Relaxed structures from a DFT study of the reaction CCHCH2CCCHCHC* → CCH2CHC* + CCHCHC* on Ru(0001) precovered with 2.0 CN per nm²

They can include metastable forms and reference structures, such as a clean host or a free molecule. Learned potentials proposed many of the starting structures, and made any amorphous part.

A slab (C2N2Ru64), relaxed in rev-vdW-DF2 with the first 32 atoms held:
68
Lattice="10.8425 0 0 -5.4212 9.3898 0 0 0 22.5" pbc="T T F"
Ru 0 1.565 6
Ru 2.711 1.565 6
Ru 5.421 1.565 6
Ru 8.132 1.565 6
Ru -1.355 3.912 6
Ru 1.355 3.912 6
Ru 4.066 3.912 6
Ru 6.777 3.912 6
Ru -2.711 6.26 6
Ru 0 6.26 6
Ru 2.711 6.26 6
Ru 5.421 6.26 6
Ru -4.066 8.607 6
Ru -1.355 8.607 6
Ru 1.355 8.607 6
Ru 4.066 8.607 6
Ru 1.355 0.783 8.138
Ru 4.066 0.783 8.138
Ru 6.777 0.783 8.138
Ru 9.487 0.783 8.138
Ru 0 3.13 8.138
Ru 2.711 3.13 8.138
Ru 5.421 3.13 8.138
Ru 8.132 3.13 8.138
Ru -1.355 5.477 8.138
Ru 1.355 5.477 8.138
Ru 4.066 5.477 8.138
Ru 6.777 5.477 8.138
Ru -2.711 7.825 8.138
Ru 0 7.825 8.138
Ru 2.711 7.825 8.138
Ru 5.421 7.825 8.138
Ru -0.006 1.564 10.274
Ru 2.723 1.565 10.269
Ru 5.428 1.563 10.26
Ru 8.142 1.562 10.271
Ru -1.355 3.909 10.281
Ru 1.363 3.912 10.253
Ru 4.075 3.908 10.264
Ru 6.785 3.903 10.277
Ru -2.716 6.259 10.274
Ru 0.012 6.26 10.268
Ru 2.718 6.258 10.26
Ru 5.431 6.257 10.271
Ru -4.066 8.604 10.281
Ru -1.348 8.607 10.253
Ru 1.365 8.603 10.264
Ru 4.074 8.598 10.277
Ru 1.327 0.77 12.325
Ru 6.81 0.794 12.324
Ru 9.469 0.755 12.33
Ru 5.408 3.126 12.324
Ru 8.136 3.116 12.329
Ru -1.383 5.465 12.324
Ru 4.099 5.489 12.324
Ru 6.759 5.45 12.33
Ru 2.698 7.821 12.325
Ru 5.425 7.811 12.329
Ru 4.082 0.814 12.384
Ru -0.033 3.079 12.37
Ru 2.742 3.092 12.367
Ru 1.372 5.508 12.385
Ru -2.744 7.774 12.37
Ru 0.031 7.787 12.367
C 1.356 4.126 13.783
C -1.355 8.821 13.781
N 1.352 2.955 14.203
N -1.359 7.65 14.202
